Relaxed structures: TaAu

In TaAu, a fraction x of the Au atoms was replaced by Ag. Every composition used one cell of 6 atoms with 3 of these sites, and the atoms and the lattice relaxed.

TaAu (Cmmm), relaxed in PBEsol (our DFT code):
{"group": "Cmmm", "cell": {"a": 4.062, "b": 4.073, "c": 4.108}, "sites": [["Au", "2c", 0, 0.5, 0.5], ["Ta", "2a", 0, 0, 0]]}

TaAu (Cmmm), relaxed in vdW-DF-cx (VASP):
{"group": "Cmmm", "cell": {"a": 4.07, "b": 4.082, "c": 4.114}, "sites": [["Au", "2c", 0, 0.5, 0.5], ["Ta", "2a", 0, 0, 0]]}

TaAu (Cmmm), relaxed in OFR2 (VASP):
{"group": "Cmmm", "cell": {"a": 4.065, "b": 4.077, "c": 4.118}, "sites": [["Au", "2c", 0, 0.5, 0.5], ["Ta", "2a", 0, 0, 0]]}

TaAu (Cmmm), relaxed in r2SCAN (our DFT code):
{"group": "Cmmm", "cell": {"a": 4.084, "b": 4.096, "c": 4.14}, "sites": [["Au", "2c", 0, 0.5, 0.5], ["Ta", "2a", 0, 0, 0]]}

Ta3AgAu2 (C2/m), relaxed in vdW-DF-cx (VASP):
{"group": "C2/m", "cell": {"a": 9.272, "b": 4.033, "c": 5.811, "beta": 109.93}, "sites": [["Ag", "2a", 0, 0, 0], ["Au", "4i", 0.1652, 0.5, 0.3322], ["Ta", "2c", 0, 0, 0.5], ["Ta", "4i", 0.1671, 0.5, 0.8321]]}

Ta3AgAu2 (C2/m), relaxed in OFR2 (VASP):
{"group": "C2/m", "cell": {"a": 9.278, "b": 4.027, "c": 5.812, "beta": 110.02}, "sites": [["Ag", "2a", 0, 0, 0], ["Au", "4i", 0.1651, 0.5, 0.3321], ["Ta", "2c", 0, 0, 0.5], ["Ta", "4i", 0.1671, 0.5, 0.832]]}

Ta3AgAu2 (C2/m), relaxed in r2SCAN (our DFT code):
{"group": "C2/m", "cell": {"a": 9.326, "b": 4.048, "c": 5.843, "beta": 109.99}, "sites": [["Ag", "2a", 0, 0, 0], ["Au", "4i", 0.1652, 0.5, 0.3323], ["Ta", "2c", 0, 0, 0.5], ["Ta", "4i", 0.1671, 0.5, 0.8318]]}

Ta3AgAu2 (C2/m), relaxed in HSEsol (our DFT code):
{"group": "C2/m", "cell": {"a": 9.226, "b": 4.038, "c": 5.782, "beta": 109.94}, "sites": [["Ag", "2a", 0, 0, 0], ["Au", "4i", 0.1659, 0.5, 0.3337], ["Ta", "2c", 0, 0, 0.5], ["Ta", "4i", 0.1669, 0.5, 0.8321]]}

Ta3AgAu2 (C2/m), relaxed in HSE06 (our DFT code):
{"group": "C2/m", "cell": {"a": 9.306, "b": 4.071, "c": 5.831, "beta": 109.95}, "sites": [["Ag", "2a", 0, 0, 0], ["Au", "4i", 0.1658, 0.5, 0.3334], ["Ta", "2c", 0, 0, 0.5], ["Ta", "4i", 0.167, 0.5, 0.8318]]}

Ta3Ag2Au (C2/m), relaxed in r2SCAN (our DFT code):
{"group": "C2/m", "cell": {"a": 9.425, "b": 4.014, "c": 5.869, "beta": 111.06}, "sites": [["Ag", "4i", 0.1678, 0.5, 0.8346], ["Au", "2c", 0, 0, 0.5], ["Ta", "2a", 0, 0, 0], ["Ta", "4i", 0.1661, 0.5, 0.3352]]}

Ta3Ag2Au (C2/m), relaxed in HSE06 (our DFT code):
{"group": "C2/m", "cell": {"a": 9.414, "b": 4.043, "c": 5.858, "beta": 111.17}, "sites": [["Ag", "4i", 0.1673, 0.5, 0.8338], ["Au", "2c", 0, 0, 0.5], ["Ta", "2a", 0, 0, 0], ["Ta", "4i", 0.1662, 0.5, 0.3353]]}

TaAg (C2/m), relaxed in PBEsol (our DFT code):
{"group": "C2/m", "cell": {"a": 3.959, "b": 3.958, "c": 4.309, "beta": 90.02}, "sites": [["Ag", "2d", 0, 0.5, 0.5], ["Ta", "2a", 0, 0, 0]]}

TaAg (C2/m), relaxed in vdW-DF-cx (VASP):
{"group": "C2/m", "cell": {"a": 3.966, "b": 3.965, "c": 4.313, "beta": 90.01}, "sites": [["Ag", "2d", 0, 0.5, 0.5], ["Ta", "2a", 0, 0, 0]]}

TaAg (C2/m), relaxed in HSE06 (our DFT code):
{"group": "C2/m", "cell": {"a": 4.003, "b": 4.015, "c": 4.326, "beta": 90.04}, "sites": [["Ag", "2d", 0, 0.5, 0.5], ["Ta", "2a", 0, 0, 0]]}
